Relaxed structures from a DFT study of the gas-phase ligand exchange InF3 + AlH(CH3)2 → InHF2 + Al(CH3)2F

They can include metastable forms and fragments. Learned potentials proposed many of the starting structures.

The products' complex (1 Al, 2 C, 3 F, 7 H and 1 In atoms, singlet), relaxed in ωB97X-D3(BJ):
14
pbc="F F F"
In -1.028 -0.034 -2.476
F 0.255 -1.068 -1.136
F 0.247 1.08 -3.397
F -1.115 0.946 -0.595
Al 0.104 -0.026 0.353
C 1.725 1.019 0.568
H 2.037 1.478 -0.385
H 1.59 1.836 1.298
H 2.566 0.402 0.928
C -0.844 -1.035 1.721
H -1.18 -0.382 2.544
H -1.739 -1.543 1.323
H -0.201 -1.811 2.17
H -2.417 -0.863 -2.916
